Relaxed structures: Pbca HfO2(010) on I-4 ZnGa2S4(100)

2 cells of HfO2(010) on 1 of ZnGa2S4(100), with [001] along [010]; the film is strained by +2.6% and +1.2% in the plane and −1.5% along its normal. The learned potential PET-MAD placed the film on the substrate, for up to three pairs of terminations. DFT then relaxed up to 6 Å on each side of the interface, with the rest of the substrate held and the rest of the film rigid, and the same atoms of each slab alone.

The interface (14 Ga, 32 Hf, 64 O, 28 S and 7 Zn atoms), relaxed in r2SCAN+rVV10:
145
Lattice="5.2788 0 0 0 10.3367 0 0 0 51.84" pbc="T T F"
S 1.373 1.212 6.773
S 3.924 3.956 6.886
Ga 2.604 2.518 8.013
Zn 0.304 0.399 8.496
Ga 4.95 4.748 8.608
S 3.95 6.545 9.526
S 3.9 1.396 9.633
S 1.371 3.785 9.618
S 1.383 8.983 9.569
Ga 0.016 7.769 10.926
Ga 2.666 10.332 10.916
Zn 2.616 5.214 10.952
S 1.312 1.339 12.19
S 4.01 3.832 12.229
S 1.33 6.544 12.325
S 3.907 8.981 12.262
Zn 0 0 13.568
Ga 2.639 2.584 13.568
Ga 0 5.168 13.568
S 3.942 6.524 14.828
S 3.976 1.356 14.948
S 1.26 3.813 14.905
S 1.38 8.981 14.87
Ga 2.639 0 16.207
Zn 2.639 5.168 16.207
Ga 0 7.753 16.207
S 1.302 1.356 17.467
S 4.019 3.813 17.51
S 3.899 8.981 17.544
S 1.337 6.524 17.587
Zn 0 0 18.847
Ga 2.639 2.584 18.847
Ga 0 5.168 18.847
S 3.898 6.519 20.047
S 1.372 8.972 20.105
S 3.95 1.336 20.246
S 1.297 3.831 20.19
Ga 5.257 7.722 21.403
Zn 2.688 5.193 21.548
Ga 2.6 10.299 21.481
S 1.201 1.288 22.737
S 4.271 3.814 22.716
S 1.253 6.566 22.819
S 3.874 8.9 22.79
Ga 2.691 2.595 23.898
Zn 5.231 10.21 24.151
Ga 0.062 5.156 24.372
S 2.277 4.58 24.942
S 3.449 0.948 25.253
O 0.149 6.529 25.811
O 0.316 9.286 25.904
O 4.945 4.152 26.09
O 0.865 1.749 26.173
Hf 4.54 2.465 27.048
Hf 1.495 0.102 27.063
Hf 1.246 5.061 27.139
Hf 4.612 7.799 27.07
O 2.994 9.041 27.811
O 2.991 6.461 27.852
O 2.757 3.861 28.016
O 3.075 1.297 28.114
O 0.272 6.464 28.419
O 0.42 9.004 28.422
O 0.322 1.196 28.514
O 0.264 3.811 28.511
Hf 3.997 5.112 29.311
Hf 1.874 7.712 29.308
Hf 1.826 2.523 29.372
Hf 4.096 10.277 29.367
O 3.609 8.354 30.241
O 2.317 0.563 30.311
O 3.572 3.229 30.314
O 2.273 5.813 30.258
O 4.918 5.77 31.044
O 0.954 8.35 31.045
O 4.935 0.611 31.082
O 0.961 3.186 31.094
Hf 4.457 2.533 32.007
Hf 1.425 5.114 32.006
Hf 4.457 7.702 32.007
Hf 1.425 10.282 32.006
O 2.872 1.283 32.892
O 3.011 3.865 32.893
O 2.872 6.451 32.892
O 3.011 9.034 32.893
O 0.372 1.261 33.369
O 0.233 3.848 33.368
O 0.372 6.429 33.369
O 0.233 9.016 33.368
Hf 4.065 0.012 34.254
Hf 1.819 2.597 34.254
Hf 4.065 5.181 34.254
Hf 1.819 7.765 34.254
O 3.596 1.942 35.186
O 2.282 4.528 35.184
O 3.596 7.111 35.186
O 2.282 9.696 35.184
O 0.957 1.942 35.983
O 4.921 4.528 35.985
O 0.957 7.111 35.983
O 4.921 9.697 35.985
Hf 1.426 0.011 36.914
Hf 4.46 2.599 36.914
Hf 1.426 5.18 36.914
Hf 4.46 7.767 36.914
O 3.013 1.263 37.799
O 2.873 3.849 37.8
O 3.013 6.431 37.799
O 2.873 9.017 37.8
O 0.233 1.282 38.275
O 0.372 3.864 38.276
O 0.233 6.45 38.275
O 0.372 9.033 38.276
Hf 1.819 2.531 39.16
Hf 4.065 5.116 39.161
Hf 1.819 7.7 39.16
Hf 4.065 10.284 39.161
O 2.277 0.598 40.09
O 3.608 3.181 40.092
O 2.277 5.766 40.09
O 3.608 8.35 40.092
O 4.936 0.628 40.898
O 0.949 3.213 40.896
O 4.936 5.797 40.898
O 0.949 8.381 40.896
Hf 4.51 2.552 41.833
Hf 1.377 5.136 41.834
Hf 4.51 7.72 41.833
Hf 1.377 10.304 41.834
O 2.925 1.238 42.624
O 2.962 3.823 42.624
O 2.925 6.407 42.624
O 2.962 8.991 42.624
O 0.412 1.307 43.278
O 0.196 3.891 43.276
O 0.412 6.476 43.278
O 0.196 9.06 43.276
Hf 3.899 0.061 44.036
Hf 1.987 2.644 44.036
Hf 3.899 5.229 44.036
Hf 1.987 7.812 44.036
O 3.338 1.653 45.069
O 2.547 4.237 45.069
O 3.338 6.821 45.069
O 2.547 9.405 45.069

The strained slab of Pbca HfO2(010) alone (32 Hf and 64 O atoms), relaxed in r2SCAN+rVV10:
96
Lattice="5.2788 0 0 0 10.3367 0 0 0 32" pbc="T T F"
O 0.734 1.664 6.546
O 5.153 4.249 6.546
O 0.734 6.833 6.546
O 5.153 9.417 6.546
Hf 1.26 0.041 7.549
Hf 4.628 2.626 7.549
Hf 1.26 5.21 7.549
Hf 4.628 7.794 7.549
O 3.054 1.295 8.324
O 2.833 3.879 8.323
O 3.054 6.463 8.324
O 2.833 9.047 8.323
O 0.282 1.222 8.967
O 0.326 3.807 8.967
O 0.282 6.391 8.967
O 0.326 8.975 8.967
Hf 1.868 2.538 9.753
Hf 4.019 5.122 9.754
Hf 1.868 7.706 9.753
Hf 4.019 10.291 9.754
O 2.297 0.611 10.692
O 3.589 3.196 10.692
O 2.297 5.78 10.692
O 3.589 8.364 10.692
O 4.916 0.579 11.498
O 0.971 3.163 11.498
O 4.916 5.747 11.498
O 0.971 8.331 11.498
Hf 4.459 2.522 12.424
Hf 1.427 5.103 12.423
Hf 4.459 7.691 12.424
Hf 1.427 10.271 12.423
O 2.874 1.272 13.308
O 3.013 3.854 13.309
O 2.874 6.44 13.308
O 3.013 9.023 13.309
O 0.374 1.25 13.786
O 0.235 3.837 13.784
O 0.374 6.418 13.786
O 0.235 9.005 13.784
Hf 4.067 0.001 14.671
Hf 1.821 2.586 14.67
Hf 4.067 5.17 14.671
Hf 1.821 7.754 14.67
O 3.598 1.931 15.602
O 2.284 4.517 15.6
O 3.598 7.1 15.602
O 2.284 9.685 15.6
O 0.958 1.931 16.399
O 4.923 4.517 16.401
O 0.958 7.1 16.399
O 4.923 9.686 16.401
Hf 1.428 0.001 17.331
Hf 4.462 2.588 17.33
Hf 1.428 5.169 17.331
Hf 4.462 7.756 17.33
O 3.015 1.252 18.215
O 2.875 3.838 18.216
O 3.015 6.42 18.215
O 2.875 9.006 18.216
O 0.235 1.271 18.692
O 0.374 3.853 18.692
O 0.235 6.439 18.692
O 0.374 9.022 18.692
Hf 1.821 2.52 19.577
Hf 4.067 5.105 19.577
Hf 1.821 7.689 19.577
Hf 4.067 10.273 19.577
O 2.279 0.587 20.507
O 3.61 3.17 20.508
O 2.279 5.755 20.507
O 3.61 8.338 20.508
O 4.938 0.618 21.314
O 0.951 3.201 21.313
O 4.938 5.786 21.314
O 0.951 8.37 21.313
Hf 4.512 2.541 22.25
Hf 4.512 7.709 22.25
Hf 1.378 5.125 22.251
Hf 1.378 10.293 22.251
O 2.927 1.227 23.04
O 2.964 3.812 23.041
O 2.927 6.396 23.04
O 2.964 8.98 23.041
O 0.414 1.296 23.694
O 0.198 3.88 23.693
O 0.414 6.465 23.694
O 0.198 9.049 23.693
Hf 3.901 0.05 24.453
Hf 1.989 2.633 24.452
Hf 3.901 5.218 24.453
Hf 1.989 7.801 24.452
O 3.34 1.642 25.485
O 2.549 4.226 25.486
O 3.34 6.81 25.485
O 2.549 9.394 25.486
